Relaxed structures from a DFT study of H at the Σ5 (001) twist grain boundary in fcc Cu

They can include metastable forms and reference structures, such as a clean host or a free molecule. Learned potentials proposed many of the starting structures, and made any amorphous part.

A periodic cell (Cu150H), relaxed in r2SCAN with the first 20 atoms held:
151
Lattice="5.6536 5.6536 0 -5.6536 5.6536 0 -2.8221 -0.5261 27.4167" pbc="T T T"
Cu 0.778 2.521 0.184
Cu -0.217 4.824 0.183
Cu -3.695 6.005 0.18
Cu 1.959 6.004 0.18
Cu -1.391 6.999 0.187
Cu 4.263 6.999 0.187
Cu 0.778 8.175 0.184
Cu -0.217 10.479 0.183
Cu -1.39 2.632 25.441
Cu -3.695 3.625 25.447
Cu -5.87 4.803 25.442
Cu -0.216 4.804 25.442
Cu -4.876 7.107 25.445
Cu 0.778 7.106 25.445
Cu -1.39 8.286 25.441
Cu -3.695 9.279 25.447
Cu -2.543 0.307 25.665
Cu -2.543 5.96 25.665
Cu -5.37 3.142 27.379
Cu 0.284 3.142 27.379
Cu -0.875 3.117 1.921
Cu -4.217 4.228 1.918
Cu 1.437 4.228 1.918
Cu -1.99 5.344 1.919
Cu 3.663 5.344 1.919
Cu -3.102 7.653 1.921
Cu 2.551 7.653 1.921
Cu -0.875 8.77 1.921
Cu 0.282 0.845 1.983
Cu 0.282 6.498 1.982
Cu -1.424 1.41 3.723
Cu 0.845 2.549 3.723
Cu -2.548 3.671 3.733
Cu 3.106 3.671 3.732
Cu -0.286 4.794 3.721
Cu -3.67 5.931 3.723
Cu 1.983 5.932 3.723
Cu -1.424 7.064 3.723
Cu 0.845 8.202 3.722
Cu -0.287 10.447 3.721
Cu 0.277 0.843 5.504
Cu -0.852 3.105 5.515
Cu -4.246 4.238 5.514
Cu 1.408 4.238 5.515
Cu -1.981 5.365 5.516
Cu 3.672 5.365 5.515
Cu 0.277 6.496 5.504
Cu -3.116 7.628 5.513
Cu 2.539 7.628 5.514
Cu -0.852 8.759 5.515
Cu -1.419 1.405 7.3
Cu 0.84 2.539 7.3
Cu -2.549 3.669 7.302
Cu -0.287 4.801 7.309
Cu -3.684 5.931 7.297
Cu 1.971 5.932 7.298
Cu -1.418 7.06 7.298
Cu 0.842 8.194 7.298
Cu -2.549 9.323 7.301
Cu -0.288 10.455 7.31
Cu -0.857 3.095 9.092
Cu -4.241 4.234 9.091
Cu 1.413 4.232 9.092
Cu -1.992 5.368 9.089
Cu 3.659 5.366 9.093
Cu -5.378 6.503 9.094
Cu 0.277 6.504 9.089
Cu -3.118 7.624 9.08
Cu 2.538 7.625 9.083
Cu -0.856 8.749 9.091
Cu -5.948 4.798 10.834
Cu -0.292 4.805 10.829
Cu -1.451 1.416 10.901
Cu 0.862 2.528 10.895
Cu -2.562 3.648 10.891
Cu -3.668 5.953 10.892
Cu 1.976 5.952 10.897
Cu -1.442 7.07 10.898
Cu 0.863 8.181 10.89
Cu -2.563 9.289 10.887
Cu -0.793 3.137 12.623
Cu -4.268 4.298 12.626
Cu 1.375 4.292 12.633
Cu -1.97 5.299 12.643
Cu 3.669 5.277 12.622
Cu -5.43 6.471 12.614
Cu 0.208 6.471 12.639
Cu -0.782 8.773 12.636
Cu -3.128 1.989 12.847
Cu -3.109 7.633 12.857
Cu -5.928 4.766 14.572
Cu -0.28 4.828 14.582
H -0.737 0.842 14.706
Cu -1.449 2.547 14.814
Cu -3.607 3.685 14.8
Cu 2.057 3.689 14.798
Cu -2.601 5.981 14.806
Cu 3.024 5.987 14.792
Cu -4.76 7.178 14.786
Cu 0.862 7.169 14.793
Cu -1.44 8.152 14.806
Cu -0.835 0.853 16.55
Cu 0.288 3.177 16.548
Cu -1.95 4.277 16.549
Cu 1.394 5.398 16.539
Cu -0.835 6.504 16.543
Cu 0.269 8.814 16.543
Cu -3.123 2.013 16.607
Cu -4.247 5.379 16.552
Cu -3.112 7.655 16.603
Cu -1.965 9.92 16.553
Cu -2.541 0.304 18.335
Cu -1.402 2.572 18.336
Cu -3.677 3.706 18.349
Cu 1.979 3.709 18.347
Cu -5.935 4.831 18.348
Cu -2.539 5.954 18.344
Cu -4.812 7.092 18.338
Cu 0.838 7.095 18.346
Cu -1.406 8.222 18.345
Cu -0.277 4.835 18.355
Cu -0.848 0.875 20.128
Cu -3.108 2.003 20.119
Cu -5.371 3.135 20.139
Cu 0.285 3.134 20.138
Cu -1.974 4.261 20.127
Cu -4.24 5.396 20.129
Cu 1.417 5.398 20.128
Cu -0.849 6.527 20.133
Cu -3.112 7.655 20.119
Cu -1.976 9.918 20.128
Cu -2.544 0.307 21.905
Cu -1.421 2.566 21.915
Cu -3.665 3.697 21.913
Cu -5.936 4.836 21.916
Cu -0.281 4.836 21.916
Cu -2.545 5.959 21.905
Cu -4.804 7.083 21.915
Cu 0.851 7.084 21.914
Cu -1.422 8.22 21.915
Cu -3.665 9.352 21.913
Cu -5.369 3.131 23.649
Cu 0.285 3.131 23.65
Cu -3.1 1.976 23.713
Cu -1.988 4.286 23.711
Cu -4.214 5.402 23.713
Cu 1.44 5.402 23.712
Cu -6.526 6.514 23.711
Cu -0.872 6.514 23.71
Cu -3.101 7.629 23.712
Cu -1.989 9.94 23.712

A periodic cell (Cu149H), relaxed in r2SCAN with the first 20 atoms held:
150
Lattice="5.6536 5.6536 0 -5.6536 5.6536 0 -2.8221 -0.5261 27.4167" pbc="T T T"
Cu 0.778 2.521 0.184
Cu -0.217 4.824 0.183
Cu -3.695 6.005 0.18
Cu 1.959 6.004 0.18
Cu -1.391 6.999 0.187
Cu 4.263 6.999 0.187
Cu 0.778 8.175 0.184
Cu -0.217 10.479 0.183
Cu -1.39 2.632 25.441
Cu -3.695 3.625 25.447
Cu -5.87 4.803 25.442
Cu -0.216 4.804 25.442
Cu -4.876 7.107 25.445
Cu 0.778 7.106 25.445
Cu -1.39 8.286 25.441
Cu -3.695 9.279 25.447
Cu -2.543 0.307 25.665
Cu -2.543 5.96 25.665
Cu -5.37 3.142 27.379
Cu 0.284 3.142 27.379
Cu -0.871 3.144 1.928
Cu -4.215 4.256 1.925
Cu 1.439 4.255 1.925
Cu -1.987 5.372 1.93
Cu 3.667 5.373 1.93
Cu -3.098 7.682 1.923
Cu 2.555 7.682 1.923
Cu -0.871 8.798 1.927
Cu 0.286 0.873 1.99
Cu 0.286 6.527 1.989
Cu -1.416 1.467 3.738
Cu 0.853 2.602 3.735
Cu -2.541 3.726 3.747
Cu 3.112 3.726 3.744
Cu -0.28 4.848 3.736
Cu -3.662 5.987 3.736
Cu 1.99 5.989 3.735
Cu -1.416 7.119 3.734
Cu 0.853 8.257 3.734
Cu -0.28 10.503 3.738
Cu 0.289 0.925 5.529
Cu -0.841 3.186 5.536
Cu -4.234 4.321 5.535
Cu 1.42 4.322 5.532
Cu -1.967 5.448 5.538
Cu 3.681 5.447 5.534
Cu 0.286 6.577 5.524
Cu -3.103 7.707 5.533
Cu 2.546 7.707 5.535
Cu -0.843 8.837 5.531
Cu -1.409 1.511 7.328
Cu 0.859 2.65 7.322
Cu -2.534 3.775 7.321
Cu 3.121 3.777 7.325
Cu -0.266 4.911 7.339
Cu -3.661 6.037 7.329
Cu 1.98 6.04 7.331
Cu -1.403 7.17 7.336
Cu 0.846 8.302 7.325
Cu -0.276 10.56 7.329
Cu -3.12 2.118 9.11
Cu -0.834 3.228 9.115
Cu -4.226 4.359 9.12
Cu 1.439 4.362 9.138
Cu -1.96 5.479 9.128
Cu 3.673 5.495 9.128
Cu -5.353 6.631 9.105
Cu 0.284 6.646 9.138
Cu -3.093 7.766 9.117
Cu -0.841 8.905 9.147
Cu -1.43 1.569 10.861
Cu 0.891 2.636 10.93
Cu -0.246 4.916 10.881
Cu -5.912 5.006 10.894
Cu -3.634 6.079 10.877
Cu 1.989 6.128 10.92
Cu -1.431 7.249 10.916
Cu -2.569 3.774 10.961
Cu 0.871 8.392 10.979
Cu -2.545 9.502 10.978
Cu -1.898 5.407 12.622
Cu 0.171 6.7 12.649
Cu -0.76 3.17 12.652
Cu 1.387 4.548 12.711
Cu -0.754 9.093 12.689
Cu -3.083 1.987 12.843
Cu -3.104 7.617 12.829
Cu -4.347 4.982 12.897
Cu -0.879 0.59 12.973
H -2.917 9.285 13.188
Cu -0.324 4.767 14.593
Cu -4.864 6.96 14.645
Cu -3.669 3.564 14.748
Cu 3.053 5.796 14.672
Cu -1.376 7.977 14.735
Cu -1.476 2.395 14.768
Cu 1.998 3.504 14.775
Cu -5.953 4.658 14.779
Cu -2.664 5.86 14.784
Cu 0.925 6.996 14.821
Cu -0.869 0.741 16.516
Cu 0.255 3.02 16.479
Cu -1.982 4.161 16.505
Cu -4.273 5.282 16.549
Cu 1.401 5.251 16.507
Cu -0.854 6.384 16.53
Cu -3.139 7.532 16.545
Cu 0.271 8.664 16.547
Cu -1.989 9.787 16.526
Cu -3.106 1.884 16.57
Cu -1.414 2.477 18.313
Cu -3.682 3.604 18.324
Cu 1.959 3.598 18.317
Cu -5.951 4.73 18.325
Cu -0.29 4.723 18.317
Cu -2.555 5.861 18.32
Cu 3.1 5.853 18.322
Cu -4.83 7 18.32
Cu 0.838 6.98 18.32
Cu -1.426 8.119 18.323
Cu -3.117 1.926 20.104
Cu -5.379 3.055 20.115
Cu 0.273 3.058 20.124
Cu -1.984 4.188 20.109
Cu -4.249 5.318 20.109
Cu 1.405 5.314 20.11
Cu -0.856 6.448 20.109
Cu -6.511 6.452 20.11
Cu -3.123 7.58 20.105
Cu -1.987 9.838 20.11
Cu -2.551 0.254 21.892
Cu -1.427 2.513 21.904
Cu -3.672 3.644 21.901
Cu -5.943 4.783 21.899
Cu -0.288 4.785 21.904
Cu -2.551 5.907 21.892
Cu -4.811 7.03 21.904
Cu 0.844 7.031 21.901
Cu -1.427 8.166 21.901
Cu -3.672 9.298 21.905
Cu -5.372 3.103 23.642
Cu 0.281 3.103 23.645
Cu -3.104 1.948 23.71
Cu -1.992 4.259 23.701
Cu -4.219 5.375 23.706
Cu 1.435 5.375 23.706
Cu -6.529 6.486 23.704
Cu -0.875 6.487 23.705
Cu -3.103 7.601 23.709
Cu -1.991 9.912 23.701

A periodic cell (Cu150H), relaxed in r2SCAN with the first 20 atoms held:
151
Lattice="5.6536 5.6536 0 -5.6536 5.6536 0 -2.8221 -0.5261 27.4167" pbc="T T T"
Cu 0.778 2.521 0.184
Cu -0.217 4.824 0.183
Cu -3.695 6.005 0.18
Cu 1.959 6.004 0.18
Cu -1.391 6.999 0.187
Cu 4.263 6.999 0.187
Cu 0.778 8.175 0.184
Cu -0.217 10.479 0.183
Cu -1.39 2.632 25.441
Cu -3.695 3.625 25.447
Cu -5.87 4.803 25.442
Cu -0.216 4.804 25.442
Cu -4.876 7.107 25.445
Cu 0.778 7.106 25.445
Cu -1.39 8.286 25.441
Cu -3.695 9.279 25.447
Cu -2.543 0.307 25.665
Cu -2.543 5.96 25.665
Cu -5.37 3.142 27.379
Cu 0.284 3.142 27.379
Cu -0.877 3.115 1.92
Cu -4.219 4.226 1.919
Cu 1.435 4.227 1.919
Cu -1.992 5.343 1.919
Cu 3.662 5.342 1.919
Cu -3.103 7.652 1.921
Cu 2.55 7.652 1.921
Cu -0.876 8.769 1.921
Cu 0.282 0.844 1.982
Cu 0.282 6.497 1.982
Cu -1.426 1.407 3.723
Cu 0.843 2.546 3.722
Cu -2.549 3.669 3.732
Cu 3.104 3.669 3.732
Cu -0.289 4.792 3.721
Cu -3.672 5.929 3.723
Cu 1.982 5.929 3.723
Cu -1.426 7.061 3.722
Cu 0.843 8.2 3.724
Cu -0.288 10.446 3.722
Cu 0.274 0.839 5.505
Cu -0.854 3.101 5.515
Cu -4.248 4.235 5.516
Cu 1.405 4.234 5.515
Cu -1.984 5.362 5.516
Cu 3.67 5.361 5.517
Cu 0.273 6.492 5.504
Cu -3.118 7.625 5.513
Cu 2.536 7.625 5.513
Cu -0.855 8.756 5.515
Cu -1.422 1.401 7.3
Cu 0.838 2.534 7.3
Cu -2.551 3.664 7.301
Cu -0.291 4.796 7.308
Cu -3.686 5.928 7.3
Cu 1.964 5.928 7.297
Cu -1.422 7.057 7.299
Cu 0.837 8.188 7.297
Cu -2.553 9.319 7.301
Cu -0.29 10.451 7.31
Cu -0.863 3.089 9.093
Cu -4.242 4.224 9.091
Cu 1.407 4.233 9.091
Cu -1.994 5.361 9.088
Cu 3.653 5.36 9.088
Cu -5.38 6.494 9.095
Cu 0.268 6.501 9.094
Cu -3.118 7.621 9.084
Cu 2.529 7.618 9.079
Cu -0.858 8.746 9.092
Cu -5.951 4.793 10.834
Cu -0.3 4.799 10.837
Cu -1.46 1.401 10.892
Cu 0.857 2.523 10.871
Cu -2.561 3.632 10.895
Cu -3.669 5.934 10.887
Cu 1.969 5.951 10.898
Cu -1.454 7.068 10.902
Cu 0.859 8.173 10.894
Cu -2.568 9.299 10.89
Cu -0.805 3.121 12.636
Cu -4.277 4.277 12.627
Cu 1.375 4.325 12.64
Cu 3.671 5.28 12.649
Cu -5.462 6.434 12.633
Cu 0.193 6.479 12.649
Cu -0.794 8.776 12.637
Cu -1.977 5.277 12.653
Cu -3.115 1.974 12.863
Cu -3.067 7.622 12.856
H 0.86 2.266 13.19
Cu -5.939 4.809 14.588
Cu -0.283 4.845 14.598
Cu -1.456 2.531 14.83
Cu -3.609 3.695 14.803
Cu 2.078 3.711 14.813
Cu -2.589 5.981 14.819
Cu 3.068 6 14.809
Cu -4.783 7.157 14.807
Cu 0.88 7.165 14.799
Cu -1.425 8.152 14.814
Cu -0.83 0.86 16.542
Cu 0.282 3.17 16.543
Cu -4.263 5.394 16.54
Cu 1.4 5.396 16.54
Cu 0.281 8.814 16.545
Cu -3.112 2.011 16.611
Cu -1.953 4.282 16.554
Cu -0.828 6.51 16.551
Cu -3.107 7.664 16.601
Cu -1.94 9.934 16.552
Cu -2.536 0.306 18.34
Cu -1.401 2.576 18.344
Cu -3.675 3.713 18.344
Cu 1.984 3.713 18.343
Cu -2.54 5.959 18.342
Cu -4.81 7.097 18.341
Cu 0.845 7.095 18.347
Cu -1.401 8.227 18.343
Cu -5.929 4.835 18.354
Cu -0.275 4.835 18.353
Cu -0.846 0.877 20.128
Cu -3.107 2.006 20.12
Cu -5.367 3.136 20.139
Cu 0.288 3.137 20.137
Cu -1.973 4.267 20.127
Cu -4.237 5.399 20.129
Cu 1.419 5.398 20.129
Cu -0.846 6.529 20.13
Cu -3.108 7.66 20.118
Cu -1.973 9.92 20.129
Cu -2.542 0.308 21.904
Cu -1.419 2.568 21.914
Cu -3.663 3.699 21.913
Cu -5.933 4.838 21.916
Cu -0.28 4.838 21.915
Cu -2.543 5.962 21.904
Cu -4.801 7.085 21.914
Cu 0.852 7.085 21.915
Cu -1.42 8.221 21.914
Cu -3.663 9.353 21.914
Cu -5.368 3.132 23.649
Cu 0.286 3.132 23.649
Cu -3.099 1.977 23.712
Cu -1.988 4.287 23.71
Cu -4.213 5.403 23.713
Cu 1.44 5.402 23.713
Cu -6.525 6.515 23.71
Cu -0.871 6.514 23.71
Cu -3.099 7.63 23.712
Cu -1.988 9.941 23.711

A periodic cell (Cu150H), relaxed in r2SCAN with the first 20 atoms held:
151
Lattice="5.6536 5.6536 0 -5.6536 5.6536 0 -2.8221 -0.5261 27.4167" pbc="T T T"
Cu 0.778 2.521 0.184
Cu -0.217 4.824 0.183
Cu -3.695 6.005 0.18
Cu 1.959 6.004 0.18
Cu -1.391 6.999 0.187
Cu 4.263 6.999 0.187
Cu 0.778 8.175 0.184
Cu -0.217 10.479 0.183
Cu -1.39 2.632 25.441
Cu -3.695 3.625 25.447
Cu -5.87 4.803 25.442
Cu -0.216 4.804 25.442
Cu -4.876 7.107 25.445
Cu 0.778 7.106 25.445
Cu -1.39 8.286 25.441
Cu -3.695 9.279 25.447
Cu -2.543 0.307 25.665
Cu -2.543 5.96 25.665
Cu -5.37 3.142 27.379
Cu 0.284 3.142 27.379
Cu -0.872 3.117 1.921
Cu -4.214 4.228 1.918
Cu 1.439 4.228 1.918
Cu -1.987 5.344 1.919
Cu 3.666 5.344 1.919
Cu -3.099 7.654 1.921
Cu 2.554 7.654 1.921
Cu -0.872 8.77 1.921
Cu 0.285 0.845 1.982
Cu 0.286 6.498 1.983
Cu -1.418 1.41 3.723
Cu 0.851 2.549 3.722
Cu -2.541 3.672 3.732
Cu 3.112 3.672 3.732
Cu -0.281 4.794 3.721
Cu -3.664 5.932 3.722
Cu 1.99 5.932 3.724
Cu -1.418 7.065 3.723
Cu 0.852 8.203 3.723
Cu -0.28 10.448 3.721
Cu 0.286 0.844 5.503
Cu -0.843 3.106 5.516
Cu -4.236 4.24 5.515
Cu 1.416 4.239 5.515
Cu -1.972 5.366 5.515
Cu 3.682 5.364 5.515
Cu 0.286 6.497 5.505
Cu -3.106 7.629 5.513
Cu 2.548 7.63 5.513
Cu -0.843 8.759 5.516
Cu -1.407 1.404 7.297
Cu 0.853 2.539 7.299
Cu -2.536 3.671 7.302
Cu -0.275 4.803 7.311
Cu -3.671 5.934 7.3
Cu 1.983 5.933 7.296
Cu -1.406 7.061 7.3
Cu 0.854 8.195 7.298
Cu -2.539 9.324 7.301
Cu -0.275 10.457 7.308
Cu -0.84 3.094 9.088
Cu -4.225 4.233 9.092
Cu 1.426 4.236 9.093
Cu -1.975 5.369 9.094
Cu 3.672 5.364 9.092
Cu -5.367 6.503 9.092
Cu 0.296 6.508 9.091
Cu -3.102 7.63 9.084
Cu 2.554 7.625 9.079
Cu -0.841 8.755 9.088
Cu -5.935 4.799 10.838
Cu -0.275 4.802 10.834
Cu -1.434 1.413 10.898
Cu 0.874 2.528 10.892
Cu -2.537 3.639 10.89
Cu -3.66 5.952 10.871
Cu 2 5.955 10.896
Cu -1.415 7.082 10.887
Cu 0.888 8.189 10.895
Cu -2.547 9.297 10.899
Cu -0.763 3.12 12.644
Cu -4.258 4.292 12.636
Cu 1.395 4.301 12.635
Cu -1.918 5.289 12.632
Cu -5.463 6.477 12.643
Cu 0.243 6.476 12.63
Cu -0.757 8.776 12.649
Cu 3.692 5.286 12.652
Cu -3.103 1.986 12.863
Cu -3.097 7.688 12.857
H -3.389 5.973 13.207
Cu -5.962 4.822 14.598
Cu -0.273 4.821 14.587
Cu -1.457 2.519 14.81
Cu -3.638 3.654 14.826
Cu 2.046 3.689 14.81
Cu -2.612 5.98 14.811
Cu 3.033 5.991 14.804
Cu -4.819 7.186 14.81
Cu 0.847 7.152 14.8
Cu -1.44 8.173 14.821
Cu -0.851 0.855 16.54
Cu 0.263 3.167 16.549
Cu -1.97 4.277 16.543
Cu -4.281 5.389 16.543
Cu 1.381 5.39 16.544
Cu -0.85 6.5 16.541
Cu -3.123 1.997 16.611
Cu -3.123 7.657 16.601
Cu 0.261 8.809 16.552
Cu -1.967 9.934 16.553
Cu -1.415 2.573 18.341
Cu -3.687 3.706 18.344
Cu 1.969 3.706 18.343
Cu -2.554 5.954 18.339
Cu 3.103 5.954 18.345
Cu -4.825 7.094 18.343
Cu 0.828 7.089 18.344
Cu -1.416 8.223 18.343
Cu -5.945 4.832 18.353
Cu -0.291 4.831 18.354
Cu -0.856 0.874 20.13
Cu -3.118 2.002 20.119
Cu -5.378 3.133 20.138
Cu 0.276 3.134 20.139
Cu -1.985 4.263 20.127
Cu -4.247 5.395 20.127
Cu 1.407 5.394 20.128
Cu -0.858 6.527 20.129
Cu -3.119 7.656 20.118
Cu -1.984 9.916 20.13
Cu -2.55 0.306 21.905
Cu -1.427 2.566 21.914
Cu -3.671 3.697 21.913
Cu -5.941 4.836 21.915
Cu -0.288 4.836 21.915
Cu -2.55 5.959 21.904
Cu -4.809 7.083 21.914
Cu 0.845 7.082 21.913
Cu -1.427 8.219 21.915
Cu -3.671 9.35 21.914
Cu -5.372 3.13 23.649
Cu 0.282 3.131 23.649
Cu -3.103 1.976 23.712
Cu -1.992 4.286 23.711
Cu -4.217 5.401 23.713
Cu 1.436 5.401 23.712
Cu -6.529 6.514 23.71
Cu -0.875 6.513 23.711
Cu -3.103 7.629 23.712
Cu -1.991 9.94 23.711

A periodic cell (Cu150H), relaxed in r2SCAN with the first 20 atoms held:
151
Lattice="5.6536 5.6536 0 -5.6536 5.6536 0 -2.8221 -0.5261 27.4167" pbc="T T T"
Cu 0.778 2.521 0.184
Cu -0.217 4.824 0.183
Cu -3.695 6.005 0.18
Cu 1.959 6.004 0.18
Cu -1.391 6.999 0.187
Cu 4.263 6.999 0.187
Cu 0.778 8.175 0.184
Cu -0.217 10.479 0.183
Cu -1.39 2.632 25.441
Cu -3.695 3.625 25.447
Cu -5.87 4.803 25.442
Cu -0.216 4.804 25.442
Cu -4.876 7.107 25.445
Cu 0.778 7.106 25.445
Cu -1.39 8.286 25.441
Cu -3.695 9.279 25.447
Cu -2.543 0.307 25.665
Cu -2.543 5.96 25.665
Cu -5.37 3.142 27.379
Cu 0.284 3.142 27.379
Cu -0.877 3.12 1.92
Cu -4.219 4.231 1.919
Cu 1.434 4.231 1.919
Cu -1.992 5.347 1.919
Cu 3.661 5.347 1.919
Cu -3.104 7.656 1.921
Cu 2.55 7.657 1.92
Cu -0.877 8.773 1.92
Cu 0.281 0.848 1.983
Cu 0.281 6.502 1.983
Cu -1.427 1.416 3.722
Cu 0.841 2.555 3.723
Cu -2.551 3.677 3.733
Cu 3.102 3.677 3.732
Cu -0.289 4.8 3.721
Cu -3.673 5.938 3.723
Cu 1.98 5.938 3.723
Cu -1.427 7.07 3.722
Cu 0.842 8.209 3.723
Cu -0.29 10.454 3.721
Cu 0.272 0.852 5.505
Cu -0.857 3.113 5.515
Cu -4.251 4.249 5.515
Cu 1.403 4.247 5.515
Cu -1.985 5.374 5.515
Cu 3.667 5.373 5.515
Cu 0.272 6.505 5.506
Cu -3.12 7.638 5.513
Cu 2.533 7.636 5.513
Cu -0.857 8.767 5.514
Cu -1.426 1.416 7.298
Cu 0.834 2.551 7.3
Cu -2.555 3.682 7.298
Cu -0.294 4.812 7.311
Cu -3.687 5.945 7.298
Cu 1.963 5.943 7.3
Cu -1.425 7.072 7.299
Cu 0.835 8.207 7.298
Cu -2.556 9.335 7.302
Cu -0.295 10.466 7.308
Cu -0.869 3.106 9.091
Cu 1.401 4.247 9.094
Cu -4.246 4.252 9.092
Cu -2 5.379 9.092
Cu 3.651 5.384 9.093
Cu -5.385 6.514 9.089
Cu 0.268 6.52 9.089
Cu -3.124 7.638 9.083
Cu 2.527 7.644 9.079
Cu -0.859 8.765 9.091
Cu -5.949 4.818 10.838
Cu -0.302 4.815 10.834
Cu -1.462 1.428 10.897
Cu 0.842 2.535 10.886
Cu -2.574 3.662 10.894
Cu -3.68 5.974 10.901
Cu 1.962 5.979 10.892
Cu -1.448 7.089 10.893
Cu 0.859 8.204 10.897
Cu -2.568 9.317 10.87
Cu -0.815 3.143 12.63
Cu -4.272 4.329 12.646
Cu 1.34 4.327 12.628
Cu -1.974 5.315 12.641
Cu 3.679 5.326 12.64
Cu 0.19 6.499 12.646
Cu -0.766 8.796 12.642
Cu -5.469 6.495 12.65
Cu -3.123 1.988 12.862
Cu -3.13 7.592 12.856
H -2.831 9.31 13.199
Cu -5.915 4.821 14.597
Cu -0.295 4.822 14.587
Cu -1.418 2.499 14.807
Cu -3.597 3.661 14.802
Cu 2.047 3.673 14.81
Cu -2.611 5.964 14.812
Cu 3.072 5.997 14.827
Cu -4.785 7.132 14.816
Cu 0.886 7.132 14.805
Cu -1.406 8.119 14.817
Cu 0.284 3.15 16.54
Cu -1.949 4.261 16.547
Cu 1.402 5.373 16.541
Cu 0.285 8.796 16.54
Cu -1.941 9.915 16.544
Cu -0.828 0.841 16.553
Cu -3.101 1.999 16.611
Cu -4.255 5.371 16.55
Cu -0.829 6.483 16.55
Cu -3.102 7.648 16.601
Cu -1.395 2.563 18.343
Cu -3.671 3.695 18.347
Cu 1.986 3.696 18.341
Cu -2.537 5.944 18.342
Cu 3.118 5.944 18.342
Cu -4.805 7.083 18.343
Cu 0.848 7.079 18.341
Cu -1.396 8.212 18.342
Cu -5.928 4.817 18.353
Cu -0.273 4.818 18.354
Cu -0.842 0.865 20.128
Cu -3.104 1.994 20.119
Cu -5.364 3.124 20.139
Cu 0.291 3.125 20.139
Cu -1.972 4.255 20.128
Cu -4.235 5.386 20.13
Cu 1.42 5.386 20.128
Cu -0.843 6.518 20.129
Cu -3.104 7.648 20.117
Cu -1.971 9.908 20.127
Cu -2.541 0.3 21.904
Cu -1.418 2.559 21.914
Cu -3.662 3.691 21.915
Cu -5.933 4.83 21.915
Cu -0.278 4.83 21.916
Cu -2.541 5.954 21.904
Cu -4.799 7.078 21.914
Cu 0.854 7.077 21.913
Cu -1.418 8.213 21.914
Cu -3.661 9.345 21.914
Cu -5.367 3.127 23.649
Cu 0.286 3.128 23.65
Cu -3.098 1.972 23.713
Cu -1.987 4.283 23.71
Cu -4.213 5.399 23.713
Cu 1.441 5.399 23.713
Cu -6.524 6.511 23.709
Cu -0.87 6.511 23.709
Cu -3.098 7.626 23.713
Cu -1.986 9.937 23.711
